Relaxed structures from a DFT study of an interstitial O2 molecule in amorphous InGaZnO4 of low density (5.24 g/cm³)

They can include metastable forms and reference structures, such as a clean host or a free molecule. Learned potentials proposed many of the starting structures, and made any amorphous part.

A periodic cell (Ga24In24O98Zn24, charge -2), relaxed in HSE06:
170
Lattice="13.4327 0 0 0 13.4327 0 0 0 13.4327" pbc="T T T"
O 10.722 3.134 0.012
O 3.658 6.315 0.052
O 3.062 0.219 0.188
O 1.777 2.776 0.444
Zn 7.32 3.858 0.508
O 11.302 4.382 0.476
Zn 7.216 12.334 0.47
Ga 3.462 1.981 0.661
In 5.621 6.971 0.726
O 0.383 5.42 0.819
In 9.799 6.127 0.873
O 9.868 8.217 0.938
O 12.813 9.612 0.933
In 1.513 9.918 0.918
Ga 8.446 9.274 1.294
In 4.249 12.573 1.501
In 13.047 7.265 1.608
O 3.271 10.679 1.592
Ga 1.133 4.019 1.689
O 8.334 5.095 1.739
O 7.092 8.111 1.69
Zn 2.868 6.583 1.826
O 4.325 1.313 2.116
O 7.097 2.724 2.113
O 6.503 13.045 2.144
O 1.511 7.96 2.209
Zn 11.622 4.072 2.388
O 11.356 6.105 2.508
O 2.455 4.839 2.615
O 4.607 7.367 2.62
O 8.459 10.504 2.642
Ga 6.058 1.413 2.677
O 13.282 3.154 2.695
Ga 12.487 10.16 2.678
O 5.56 10.326 2.931
Ga 5.968 8.551 3.056
O 0.812 10.677 3.051
O 10.184 3.279 3.285
In 8.179 3.956 3.437
O 12.366 8.401 3.364
Ga 3.778 10.534 3.365
O 11.258 11.15 3.541
In 6.983 11.665 3.643
O 3.487 12.387 3.565
Zn 1.295 8.872 3.9
O 0.077 0.23 3.994
Ga 11.015 7.238 3.955
O 9.339 7.963 3.995
Zn 1.466 12.291 4.042
Ga 0.113 2.073 4.185
In 9.637 10.055 4.346
O 5.985 1.144 4.477
Zn 2.251 4.551 4.472
O 3.291 9.254 4.545
O 7.017 5.183 4.593
Zn 11.923 12.69 4.563
Ga 10.343 2.249 4.743
O 1.719 2.69 4.763
O 6.269 8.163 4.806
Zn 7.831 6.924 4.851
O 10.363 0.405 4.978
Zn 4.449 13.323 5.021
O 8.555 2.659 5.171
In 4.373 7.465 5.201
O 8.379 11.523 5.198
O 12.095 2.572 5.345
O 3.981 5.431 5.267
O 5.71 11.876 5.341
O 11.432 6.773 5.685
O 0.843 8.806 5.714
Ga 7.071 1.827 5.794
O 2.024 11.7 5.847
O 1.263 5.565 5.882
Zn 5.851 4.83 6.071
In 13.388 7.081 6.213
O 10.363 9.534 6.217
O 12.33 11.885 6.375
Zn 2.091 1.924 6.462
Ga 7.106 11.999 6.481
Ga 9.599 0.208 6.618
O 3.754 0.743 6.582
In 2.514 9.812 6.607
O 7.743 0.361 6.724
O 8.382 6.759 6.652
O 5.987 2.946 6.757
Zn 10.029 7.695 6.886
O 3.489 8.02 7.036
O 0.54 1.005 7.127
In 2.99 5.31 7.124
Ga 11.054 10.882 7.187
In 0.682 12.339 7.244
In 12.364 2.243 7.399
O 10.2 1.772 7.515
O 3.101 3.294 7.465
Ga 4.548 2.192 7.586
O 5.295 5.956 7.66
O 9.955 12.255 7.744
O 7.065 11.384 8.136
O 1.076 10.188 8.245
O 3.922 11.007 8.21
Zn 3.625 12.972 8.192
In 7.254 6.902 8.313
O 12.922 7.554 8.251
O 12.77 3.966 8.508
O 2.068 6.017 8.78
O 9.444 7.898 8.82
O 11.492 10.045 8.788
In 4.171 7.465 8.989
O 6.026 8.394 9.003
Ga 13.142 9.231 9
Zn 5.697 10.299 8.978
O 1.771 12.688 8.993
O 4.39 1.148 9.076
Ga 9.251 2.054 9.074
Zn 8.502 12.079 9.126
In 13.382 5.826 9.252
O 12.314 1.512 9.453
O 7.531 2.278 9.53
O 8.065 5.597 9.703
Ga 10.067 9.319 9.795
In 2.515 10.709 9.778
Zn 0.459 0.392 9.88
Zn 11.098 0.016 9.989
O 9.246 0.321 9.967
Ga 11.996 3.338 10.126
O 10.186 3.076 10.276
Zn 7.164 4.048 10.319
O 3.267 8.882 10.322
O 9.132 10.777 10.4
O 5.283 3.974 10.474
Zn 2.434 5.237 10.516
O 11.663 5.374 10.482
In 9.805 6.441 10.487
O 12.556 12.434 10.46
O 0.041 9.464 10.798
O 5.982 11.02 10.783
In 4.424 2.172 10.855
O 3.941 6.441 10.883
O 2.598 3.409 11.054
O 0.775 6.122 11.176
O 10.517 8.301 11.209
O 3.23 12.034 11.274
In 7.688 1.09 11.367
O 5.678 0.581 11.498
O 1.281 0.893 11.559
O 13.107 3.388 11.63
Ga 5.03 12.321 11.601
Zn 0.526 7.922 11.896
In 12.694 11.072 11.94
Ga 3.553 7.932 12.027
Ga 1.273 2.651 12.058
Zn 9.544 3.715 12.067
O 7.771 2.955 12.236
In 4.612 4.844 12.248
Ga 9.179 11.274 12.164
O 9.462 5.642 12.342
Zn 6.162 9.963 12.38
Ga 2.009 12.874 12.386
In 12.649 5.29 12.461
O 8.431 12.929 12.563
O 5.181 8.446 12.745
O 2.036 8.594 12.842
O 10.843 10.824 12.751
O 4.523 2.832 12.932
Zn 11.085 8.818 12.998
O 0.916 11.584 13.029
O 12.391 7.313 13.056
O 6.326 5.341 13.223
O 7.945 10.337 13.255
O 5.424 11.802 13.353
